Relaxed structures from a DFT study of N on O's site in a stack of amorphous Al2O3 between Mo(110) electrodes

They can include metastable forms and reference structures, such as a clean host or a free molecule. Learned potentials proposed many of the starting structures, and made any amorphous part.

A periodic cell (Al66Mo80O99), relaxed in r2SCAN:
245
Lattice="10.3305 0 0 -0.961 10.8722 0 0.2817 -0.5914 27.2371" pbc="T T T"
Mo 1.278 0.706 0.041
Mo 8.772 4.175 0.019
Mo 0.858 6.123 0.044
Mo 3.235 8.2 0.015
Mo 8.349 9.503 0.006
Mo 5.469 10.512 0.049
Mo 8.957 1.395 0.079
Mo 3.665 2.798 0.076
Mo 6.123 4.928 0.102
Mo 8.588 6.816 0.056
Mo 7.047 8.61 2.139
Mo 7.786 0.469 2.205
Mo 5.119 1.153 2.197
Mo 2.5 1.798 2.17
Mo -0.122 2.481 2.21
Mo 7.537 3.147 2.217
Mo 4.901 3.86 2.189
Mo 2.278 4.505 2.191
Mo -0.333 5.143 2.196
Mo 7.323 5.909 2.224
Mo 4.647 6.566 2.211
Mo 2.017 7.2 2.184
Mo -0.609 7.893 2.212
Mo 4.396 9.303 2.164
Mo 1.783 9.942 2.163
Mo -0.845 10.62 2.215
Mo 3.931 0.114 4.416
Mo 1.302 0.758 4.445
Mo 6.337 2.148 4.432
Mo 3.69 2.817 4.44
Mo 1.061 3.466 4.412
Mo 8.748 4.169 4.444
Mo 6.098 4.853 4.442
Mo 3.46 5.519 4.429
Mo 0.823 6.198 4.415
Mo 8.494 6.898 4.391
Mo 5.843 7.59 4.426
Mo 3.211 8.262 4.431
Mo 0.587 8.919 4.433
Mo 8.249 9.615 4.443
Mo 5.613 10.296 4.415
Mo 8.973 1.453 4.454
Mo -0.359 5.163 6.603
Mo 7.277 5.858 6.638
Mo 4.669 6.591 6.646
Mo -0.615 7.907 6.64
Mo 7.035 8.626 6.644
Mo -0.877 10.645 6.648
Mo 7.788 0.461 6.696
Mo 5.155 1.101 6.662
Mo 2.488 1.814 6.699
Mo -0.139 2.483 6.693
Mo 7.563 3.179 6.694
Mo 4.91 3.832 6.721
Mo 2.263 4.537 6.668
Mo 2.009 7.223 6.665
Mo 4.399 9.28 6.66
Mo 1.763 9.938 6.678
Mo 8.515 6.825 8.662
Mo 3.89 0.07 8.821
Mo 3.723 2.775 8.848
Mo 3.365 5.427 8.792
Mo 5.788 7.543 8.777
Mo 3.176 8.121 8.846
Mo 0.504 8.982 8.792
Mo 1.339 0.715 8.923
Mo 9.126 1.426 8.859
Mo 0.97 3.626 8.944
Mo 8.782 4.215 8.909
Mo 5.987 4.903 8.949
Mo 0.695 6.256 8.934
Mo 6.294 2.084 8.983
Mo 8.246 9.594 8.958
Mo 5.665 10.382 8.958
O 7.205 3.677 10.072
O 2.697 4.02 10.333
O 9.803 3.1 10.389
O 1.288 7.741 10.405
O 4.344 7.688 10.716
Al 8.242 7.791 11.034
O 2.912 10.624 11.035
O 1.13 1.035 11.058
Al 4.822 1.404 11.076
Al 4.362 9.476 11.08
Al 9.362 10.497 11.152
O 5.52 4.911 11.283
Al 7.497 0.735 11.382
Al 5.342 6.57 11.623
Al 6.933 3.936 11.846
Al 2.481 0.362 12.01
O 3.411 1.984 12.032
Al 2.58 3.508 12.031
O 6.911 7.299 12.095
Al 0.742 8.079 12.065
O 7.993 2.332 12.221
O 8.933 -0.073 12.282
Al 9.597 3.321 12.258
O 8.499 4.79 12.265
O 0.373 9.788 12.258
O 9.455 7.398 12.397
O 5.883 0.858 12.494
O 0.959 3.752 12.717
O 4.078 9.312 12.868
O 4.857 6.85 13.34
Al 8.934 6.01 13.428
O 1.822 7.612 13.414
O 6.256 3.545 13.498
O 3.185 4.184 13.59
Al 4.889 0.016 13.7
O 3.075 0.117 13.747
Al 6.507 7.463 13.82
Al 3.537 7.926 13.751
Al 7.829 10.426 13.966
Al 7.606 2.518 14.141
O 9.281 3.118 14.201
O 6.85 9.05 14.307
Al 4.733 3.785 14.364
Al 1.492 4.522 14.386
O 0.067 5.778 14.364
O 7.553 6.22 14.605
O 7.764 0.824 14.733
O 10.361 -0.244 14.842
Al 1.826 -0.291 14.92
Al 1.046 7.133 15.113
O 4.664 2.32 15.296
O 4.409 10.446 15.308
O 5.106 5.213 15.367
O 2.291 5.864 15.401
O 3.818 7.959 15.523
O 1.239 8.992 15.64
O 0.971 3.59 15.871
O 7.59 3.498 15.965
Al 9.47 3.465 15.963
Al 3.855 6.241 16.039
Al 6.96 -0.127 16.067
O 2.049 1.056 16.095
Al 6.759 5.353 16.105
Al 3.738 1.541 16.498
Al 9.881 -0.025 16.557
Al 3.676 9.394 16.669
O 7.484 9.897 16.685
O 0.207 7.071 16.767
O 9.803 1.772 16.919
Al 1.4 2.416 17.156
O 6.714 6.846 17.238
O 6.768 1.133 17.277
Al 0.733 8.638 17.416
O 4.213 0.174 17.453
Al 6.696 2.86 17.567
O 6.09 4.481 17.587
O 9.484 4.465 17.574
O 5.251 9.484 17.57
O -0.341 10.033 17.626
O 3.09 2.747 17.679
O 4.093 6.305 17.722
Al 6.825 8.562 17.722
Al 0.211 5.828 18.012
O 2.545 8.653 17.975
Al 5.654 0.284 18.59
Al 5.633 5.875 18.622
Al 9.458 1.946 18.681
O 1.7 6.191 18.916
O 5.483 2.304 18.963
O 0.81 2.416 19.008
Al 3.268 7.156 19.024
O 8.011 2.937 19.063
Al 3.913 3.084 19.216
O 0.382 8.469 19.246
O 9.339 0.365 19.306
O 7.681 8.6 19.27
Al 8.457 4.724 19.475
O 9.627 6.053 19.539
Al 9.526 9.818 19.512
Al 2.09 9.611 19.6
O 5.16 7.346 19.666
O 3.874 4.715 19.8
O 6.788 5.209 19.894
O 3.671 10.302 19.881
O 1.781 -0.078 19.991
O 6.807 0.474 19.971
Al 0.803 7.001 20.33
Al 6.757 2.194 20.42
Al 1.594 1.599 20.465
O 2.443 8.094 20.517
O 3.263 2.148 20.603
Al 6.621 7.933 20.593
Al 8.383 -0.058 20.805
O 8.947 4.428 21.287
O 9.003 9.972 21.307
Al 3.208 5.018 21.397
O 6.326 9.474 21.414
Al 4.648 10.177 21.367
O 8.213 1.714 21.477
O 5.769 3.264 21.456
Al 6.194 5.052 21.72
O 1.889 6.123 21.672
O -0.329 7.529 21.663
O 7.29 6.698 21.774
O 0.594 2.027 21.929
Al 8.969 6.142 21.968
Al 9.334 2.898 22.109
O 4.608 5.873 22.052
Al 4.306 2.384 22.197
O 5.201 0.779 22.268
Al 2.691 7.697 22.346
O 3.967 8.928 22.455
O 3.02 3.708 22.55
Al -0.442 9.087 22.637
O 1.42 -0.299 23.468
O 1.29 8.292 23.508
O 6.191 4.712 23.606
Al 0.72 1.303 23.652
O 8.425 8.857 23.699
O 9.279 3.435 23.774
O 8.923 6.084 23.752
Al 4.842 5.967 23.859
O 4.428 2.25 24.038
O 3.385 7.12 24.037
O 5.921 7.394 23.964
O 5.774 10.232 24.023
Al 5.473 0.71 24.094
O 9.329 0.912 24.054
Al 7.663 7.286 24.159
Al 4.666 8.758 24.174
Al 2.481 3.885 24.265
Al 7.501 10.256 24.286
O 1.227 5.252 24.435
O 6.761 1.954 24.701
O 1.52 2.465 24.701
Al 1.553 9.778 24.725
O 3.34 10.214 24.727
Al 5.568 3.46 24.807
Al 9.776 4.867 24.825
O 3.979 4.698 24.895
Al 1.743 6.977 24.867
Al 8.502 2.32 24.986
O 7.796 7.386 25.948
O 4.989 8.403 26.009
O 7.539 10.129 26.037
Mo 4.166 -0.378 27.093
Mo 1.307 2.788 27.056
Mo 3.796 4.967 27.115
Mo 6.588 1.683 27.17
Mo 6.134 7.002 27.209
Mo 0.9 8.357 27.152

A periodic cell (Al66Mo80NO98), relaxed in HSE06:
245
Lattice="10.3305 0 0 -0.961 10.8722 0 0.2817 -0.5914 27.2371" pbc="T T T"
Mo 8.791 4.167 0.047
Mo 3.285 8.183 0.035
Mo 8.367 9.487 0.004
Mo 1.294 0.68 0.067
Mo 8.981 1.372 0.1
Mo 3.679 2.775 0.108
Mo 6.148 4.92 0.132
Mo 0.884 6.099 0.076
Mo 8.6 6.806 0.051
Mo 5.481 10.489 0.062
Mo 7.069 8.593 2.126
Mo 7.803 0.466 2.201
Mo 5.133 1.146 2.21
Mo 2.522 1.786 2.169
Mo -0.108 2.474 2.215
Mo 7.554 3.136 2.219
Mo 4.92 3.852 2.194
Mo 2.297 4.496 2.21
Mo -0.314 5.136 2.189
Mo 7.341 5.901 2.219
Mo 4.667 6.559 2.22
Mo 2.04 7.182 2.183
Mo -0.593 7.885 2.212
Mo 4.41 9.298 2.157
Mo 1.796 9.929 2.17
Mo -0.826 10.612 2.218
Mo 3.943 0.104 4.409
Mo 1.311 0.745 4.444
Mo 8.98 1.442 4.445
Mo 6.349 2.134 4.425
Mo 3.696 2.805 4.445
Mo 1.069 3.452 4.395
Mo 8.757 4.16 4.443
Mo 6.106 4.84 4.437
Mo 3.468 5.504 4.418
Mo 0.832 6.188 4.416
Mo 8.503 6.885 4.383
Mo 5.851 7.58 4.416
Mo 3.219 8.255 4.434
Mo 0.6 8.903 4.422
Mo 8.254 9.606 4.442
Mo 5.623 10.283 4.409
Mo 5.158 1.086 6.649
Mo -0.355 5.148 6.584
Mo 7.283 5.852 6.624
Mo 4.678 6.58 6.632
Mo -0.605 7.896 6.63
Mo 7.031 8.615 6.628
Mo 4.403 9.264 6.648
Mo -0.869 10.629 6.621
Mo 7.79 0.451 6.689
Mo 2.489 1.802 6.682
Mo -0.138 2.468 6.683
Mo 7.562 3.174 6.674
Mo 4.916 3.821 6.708
Mo 2.265 4.531 6.669
Mo 2.019 7.209 6.654
Mo 1.765 9.926 6.67
Mo 8.529 6.822 8.625
Mo 5.776 7.52 8.748
Mo 0.513 8.967 8.75
Mo 3.883 0.063 8.794
Mo 9.129 1.417 8.806
Mo 3.72 2.768 8.813
Mo 3.364 5.397 8.771
Mo 3.203 8.117 8.812
Mo 1.334 0.685 8.899
Mo 0.933 3.616 8.914
Mo 8.771 4.194 8.886
Mo 5.978 4.897 8.925
Mo 0.666 6.25 8.935
Mo 8.237 9.577 8.919
Mo 5.658 10.4 8.941
Mo 6.275 2.08 8.954
O 7.185 3.67 10.04
O 9.775 3.08 10.347
O 2.675 3.995 10.283
O 1.233 7.689 10.371
O 4.355 7.731 10.686
O 1.116 0.988 10.982
Al 4.768 1.403 11.045
Al 8.204 7.773 11.019
O 2.883 10.612 10.978
Al 4.361 9.513 11.117
Al 9.318 10.477 11.124
O 5.518 4.946 11.233
Al 7.467 0.757 11.406
Al 5.3 6.591 11.633
Al 6.911 3.947 11.826
Al 2.444 0.313 11.98
O 3.353 1.953 12.002
Al 2.531 3.484 11.996
O 6.871 7.311 12.079
Al 0.707 8.044 12.054
O 7.972 2.349 12.211
O 8.471 4.805 12.233
O 0.329 9.752 12.181
O 8.912 -0.058 12.274
Al 9.553 3.336 12.258
O 5.832 0.877 12.444
O 9.415 7.373 12.367
O 0.917 3.756 12.677
O 4.037 9.388 12.887
O 4.818 6.898 13.338
Al 8.894 6 13.435
O 1.796 7.63 13.404
O 6.23 3.555 13.473
O 3.149 4.171 13.533
O 2.987 0.077 13.722
Al 4.82 0.154 13.747
Al 6.485 7.479 13.815
Al 3.5 7.991 13.765
Al 7.805 10.452 13.974
Al 7.584 2.571 14.191
O 9.242 3.186 14.217
Al 4.684 3.735 14.311
O 6.85 9.059 14.286
Al 1.456 4.525 14.361
O 0.037 5.801 14.359
O 7.5 6.212 14.589
O 7.714 0.846 14.711
Al 1.781 -0.31 14.95
O 10.325 -0.237 14.861
O 4.574 2.131 15.038
Al 1.018 7.112 15.158
O 4.367 10.429 15.307
O 5.044 5.137 15.362
O 2.276 5.853 15.357
O 3.772 7.953 15.535
O 1.16 8.951 15.657
O 0.972 3.579 15.823
O 7.547 3.515 15.976
Al 9.465 3.484 16.035
Al 3.825 6.223 16.029
Al 6.918 -0.111 16.061
O 2.057 1.04 16.091
Al 6.698 5.321 16.121
Al 3.761 1.505 16.437
Al 9.844 -0.005 16.594
Al 3.657 9.387 16.683
O 7.44 9.918 16.678
O 9.817 1.769 16.884
O 0.234 6.999 16.863
Al 1.444 2.438 17.119
O 6.662 1.167 17.231
O 6.644 6.834 17.212
O 4.176 0.162 17.455
Al 0.7 8.605 17.453
O 3.175 2.779 17.573
O 6.01 4.451 17.604
O 5.222 9.492 17.56
O -0.361 10.025 17.626
Al 6.699 2.864 17.66
O 4.039 6.303 17.716
Al 6.778 8.555 17.699
N 9.515 4.282 17.847
O 2.527 8.656 17.994
Al 0.207 5.772 18.169
Al 5.621 0.306 18.586
Al 9.526 2.221 18.621
Al 5.559 5.835 18.657
O 5.442 2.256 19.005
O 0.958 2.404 18.959
O 1.702 6.224 19.026
Al 3.263 7.189 19.031
O 7.894 2.872 19.147
Al 3.901 3.085 19.183
O 7.598 8.63 19.247
O 9.416 0.552 19.304
O 0.38 8.526 19.281
Al 8.462 4.693 19.453
Al 9.591 9.968 19.49
Al 2.093 9.635 19.605
O 5.1 7.34 19.673
O 3.919 4.717 19.79
O 9.634 6.094 19.802
O 6.809 0.445 19.944
O 6.8 5.261 19.883
O 3.671 10.318 19.891
O 1.815 -0.04 20.016
Al 0.858 7.095 20.4
Al 1.601 1.637 20.46
Al 6.752 2.152 20.451
O 3.264 2.193 20.616
Al 6.592 7.937 20.573
O 2.444 8.157 20.569
Al 8.388 -0.042 20.727
O 8.841 4.368 21.31
O 8.992 10.016 21.256
Al 3.276 5.046 21.402
O 6.334 9.479 21.412
Al 4.671 10.187 21.361
O 8.168 1.649 21.55
O 5.801 3.271 21.473
Al 6.287 5.042 21.712
O 1.976 6.168 21.73
O -0.239 7.624 21.748
Al 9.033 6.179 21.786
O 7.332 6.742 21.769
O 0.581 2.043 21.936
Al 9.282 2.863 22.123
O 4.699 5.853 22.061
Al 4.333 2.409 22.187
O 5.219 0.79 22.272
Al 2.72 7.732 22.395
O 3.996 8.954 22.496
O 3.061 3.739 22.567
Al -0.503 9.173 22.6
O 1.418 -0.297 23.461
O 6.248 4.697 23.646
O 1.399 8.291 23.648
Al 0.726 1.325 23.653
O 8.988 6.082 23.651
O 8.429 8.887 23.701
O 9.302 3.412 23.801
Al 4.911 5.949 23.858
O 4.456 2.26 24.04
O 5.98 7.384 23.982
Al 5.482 0.709 24.095
O 9.35 0.909 24.104
O 3.476 7.108 24.064
Al 7.727 7.266 24.088
O 5.779 10.231 24.065
Al 4.722 8.728 24.182
Al 2.528 3.876 24.281
Al 7.502 10.263 24.309
O 1.28 5.248 24.491
O 1.552 2.461 24.72
Al 1.57 9.797 24.723
O 6.77 1.934 24.77
Al 5.592 3.453 24.818
Al 9.802 4.898 24.76
O 3.348 10.255 24.791
O 4.021 4.695 24.93
Al 1.845 6.956 24.903
Al 8.519 2.316 25.011
O 7.843 7.371 25.931
O 5.028 8.383 26.033
O 7.557 10.125 26.068
Mo 4.194 -0.377 27.09
Mo 1.335 2.782 27.075
Mo 3.84 4.962 27.126
Mo 6.612 1.664 27.197
Mo 6.183 6.998 27.209
Mo 0.916 8.361 27.216

A periodic cell (Al66Mo80O99), relaxed in HSE06:
245
Lattice="10.3305 0 0 -0.961 10.8722 0 0.2817 -0.5914 27.2371" pbc="T T T"
Mo 5.844 7.594 0.011
Mo 8.335 9.516 0.043
Mo 1.271 0.694 0.08
Mo 8.954 1.379 0.113
Mo 3.656 2.785 0.116
Mo 8.761 4.171 0.054
Mo 6.105 4.928 0.139
Mo 0.849 6.11 0.102
Mo 8.571 6.821 0.101
Mo 3.246 8.197 0.052
Mo 5.46 10.5 0.078
Mo 7.785 0.475 2.214
Mo 5.115 1.156 2.219
Mo 2.505 1.797 2.182
Mo -0.124 2.485 2.227
Mo 7.534 3.144 2.232
Mo 4.901 3.861 2.2
Mo 2.282 4.507 2.221
Mo -0.329 5.143 2.209
Mo 7.322 5.908 2.236
Mo 4.647 6.571 2.233
Mo 2.017 7.195 2.195
Mo -0.614 7.893 2.228
Mo 7.046 8.61 2.153
Mo 4.388 9.308 2.173
Mo 1.779 9.943 2.183
Mo -0.841 10.62 2.229
Mo 3.931 0.115 4.418
Mo 6.339 2.143 4.432
Mo 1.06 3.46 4.406
Mo 6.096 4.85 4.446
Mo 3.458 5.512 4.427
Mo 0.822 6.198 4.425
Mo 8.495 6.895 4.394
Mo 5.84 7.589 4.428
Mo 3.208 8.265 4.443
Mo 0.591 8.915 4.432
Mo 5.61 10.293 4.421
Mo 1.302 0.755 4.455
Mo 8.972 1.45 4.454
Mo 3.686 2.815 4.453
Mo 8.747 4.168 4.451
Mo 8.245 9.616 4.453
Mo -0.356 5.159 6.588
Mo 7.278 5.857 6.628
Mo 4.677 6.592 6.636
Mo -0.609 7.907 6.635
Mo 7.032 8.624 6.633
Mo -0.87 10.641 6.632
Mo 7.791 0.463 6.692
Mo 5.155 1.095 6.655
Mo 2.49 1.811 6.688
Mo -0.138 2.48 6.686
Mo 7.565 3.183 6.676
Mo 4.916 3.825 6.713
Mo 2.265 4.541 6.673
Mo 2.017 7.22 6.66
Mo 4.402 9.277 6.651
Mo 1.765 9.935 6.677
Mo 8.535 6.83 8.623
Mo 5.779 7.527 8.745
Mo 3.888 0.076 8.801
Mo 9.135 1.427 8.812
Mo 3.73 2.774 8.819
Mo 3.372 5.407 8.769
Mo 3.192 8.116 8.817
Mo 0.518 8.979 8.755
Mo 1.346 0.701 8.901
Mo 0.95 3.627 8.91
Mo 8.789 4.205 8.879
Mo 5.991 4.897 8.916
Mo 0.673 6.262 8.935
Mo 8.247 9.596 8.93
Mo 5.664 10.397 8.928
Mo 6.28 2.083 8.958
O 7.209 3.68 10.025
O 9.795 3.08 10.342
O 2.7 4.01 10.281
O 1.293 7.72 10.365
O 4.386 7.696 10.668
O 1.143 1.009 11.004
Al 8.263 7.779 10.999
O 2.926 10.617 11.001
Al 4.826 1.401 11.056
Al 4.386 9.482 11.054
Al 9.365 10.483 11.121
O 5.54 4.923 11.235
Al 7.506 0.729 11.355
Al 5.368 6.577 11.595
Al 6.936 3.93 11.806
Al 2.489 0.345 11.973
O 3.405 1.971 11.999
Al 2.587 3.499 11.986
Al 0.758 8.069 12.035
O 6.937 7.294 12.066
O 7.986 2.335 12.181
Al 9.599 3.316 12.22
O 8.505 4.784 12.234
O 0.384 9.774 12.213
O 8.951 -0.056 12.264
O 9.477 7.381 12.36
O 5.881 0.842 12.469
O 0.968 3.756 12.662
O 4.082 9.299 12.842
O 4.884 6.86 13.313
Al 8.957 6 13.395
O 1.837 7.611 13.394
O 6.256 3.545 13.464
O 3.204 4.185 13.536
Al 4.89 -0.002 13.675
O 3.076 0.105 13.719
Al 3.553 7.918 13.743
Al 6.537 7.472 13.786
Al 7.846 10.442 13.951
Al 7.61 2.532 14.116
O 9.293 3.107 14.145
Al 4.74 3.789 14.342
Al 1.519 4.512 14.338
O 0.091 5.771 14.335
O 6.891 9.05 14.273
O 7.579 6.227 14.576
O 7.767 0.835 14.709
O 10.381 -0.245 14.834
Al 1.848 -0.297 14.919
Al 1.066 7.122 15.101
O 4.658 2.343 15.296
O 4.412 10.448 15.293
O 5.125 5.215 15.354
O 2.315 5.852 15.373
O 3.83 7.954 15.52
O 1.255 8.985 15.637
O 1.03 3.511 15.763
Al 9.522 3.448 15.9
O 7.619 3.497 15.923
Al 3.87 6.235 16.035
Al 6.959 -0.088 16.056
O 2.077 1.028 16.108
Al 6.792 5.368 16.063
Al 9.904 -0.032 16.549
Al 3.756 1.549 16.505
Al 3.683 9.396 16.671
O 7.48 9.928 16.665
O 0.232 7.061 16.754
O 9.836 1.759 16.904
Al 1.413 2.416 17.132
O 6.718 6.891 17.209
O 6.764 1.164 17.273
Al 0.746 8.621 17.42
O 4.233 0.178 17.454
O 9.615 4.41 17.454
Al 6.726 2.892 17.555
O 6.187 4.534 17.57
O 5.258 9.509 17.567
O -0.349 10.003 17.628
O 3.096 2.746 17.685
O 4.102 6.271 17.725
Al 6.832 8.601 17.711
Al 0.21 5.8 17.984
O 2.553 8.646 17.982
Al 5.662 0.285 18.588
Al 5.697 5.939 18.57
Al 9.483 1.974 18.662
O 1.675 6.19 18.92
O 0.834 2.405 19.008
O 5.491 2.368 18.956
Al 3.264 7.095 19.046
O 8.046 2.982 19.06
Al 3.893 3.096 19.241
O 9.356 0.392 19.311
O 0.38 8.461 19.259
O 7.662 8.62 19.269
O 9.598 6.013 19.489
Al 9.537 9.831 19.517
Al 8.408 4.734 19.588
Al 2.103 9.587 19.608
O 5.168 7.344 19.653
O 3.766 4.713 19.841
O 6.736 5.202 19.918
O 3.678 10.304 19.894
O 1.79 -0.094 20.004
O 6.809 0.514 19.953
Al 0.778 6.988 20.332
Al 6.74 2.222 20.414
Al 1.588 1.587 20.474
O 2.452 8.069 20.527
O 3.257 2.141 20.63
Al 6.607 7.955 20.594
Al 8.372 -0.035 20.789
O 8.926 4.457 21.348
O 8.986 9.973 21.309
Al 3.151 5.006 21.445
O 6.302 9.502 21.402
Al 4.619 10.177 21.402
O 8.199 1.741 21.471
O 5.741 3.269 21.468
Al 6.133 5.066 21.736
O 1.842 6.125 21.701
O -0.367 7.518 21.669
O 7.253 6.704 21.773
O 0.578 2.024 21.947
Al 8.921 6.16 22.042
Al 9.32 2.9 22.139
O 4.554 5.882 22.083
Al 4.293 2.386 22.226
O 5.185 0.777 22.304
Al 2.672 7.687 22.369
O 3.946 8.924 22.487
O 2.991 3.698 22.601
Al -0.473 9.089 22.649
O 1.387 -0.304 23.499
O 1.269 8.29 23.532
O 6.146 4.708 23.62
Al 0.697 1.304 23.678
O 8.396 8.862 23.722
O 9.26 3.438 23.805
O 8.882 6.097 23.812
Al 4.813 5.965 23.892
O 5.903 7.386 24.002
Al 5.456 0.708 24.134
O 9.302 0.92 24.074
O 4.422 2.252 24.068
O 3.364 7.125 24.07
O 5.754 10.224 24.055
Al 7.638 7.306 24.232
Al 4.642 8.753 24.209
Al 2.456 3.88 24.322
Al 7.479 10.265 24.318
O 1.202 5.256 24.486
O 1.494 2.458 24.739
O 6.744 1.946 24.759
Al 5.551 3.462 24.843
Al 1.529 9.771 24.751
O 3.321 10.21 24.771
O 3.95 4.705 24.938
Al 9.754 4.863 24.871
Al 1.728 6.978 24.907
Al 8.487 2.325 25.023
O 7.786 7.404 26.013
O 4.989 8.392 26.05
O 7.534 10.132 26.07
Mo 4.169 -0.376 27.123
Mo 1.297 2.79 27.101
Mo 3.802 4.963 27.142
Mo 6.586 1.668 27.21
Mo 0.895 8.373 27.199
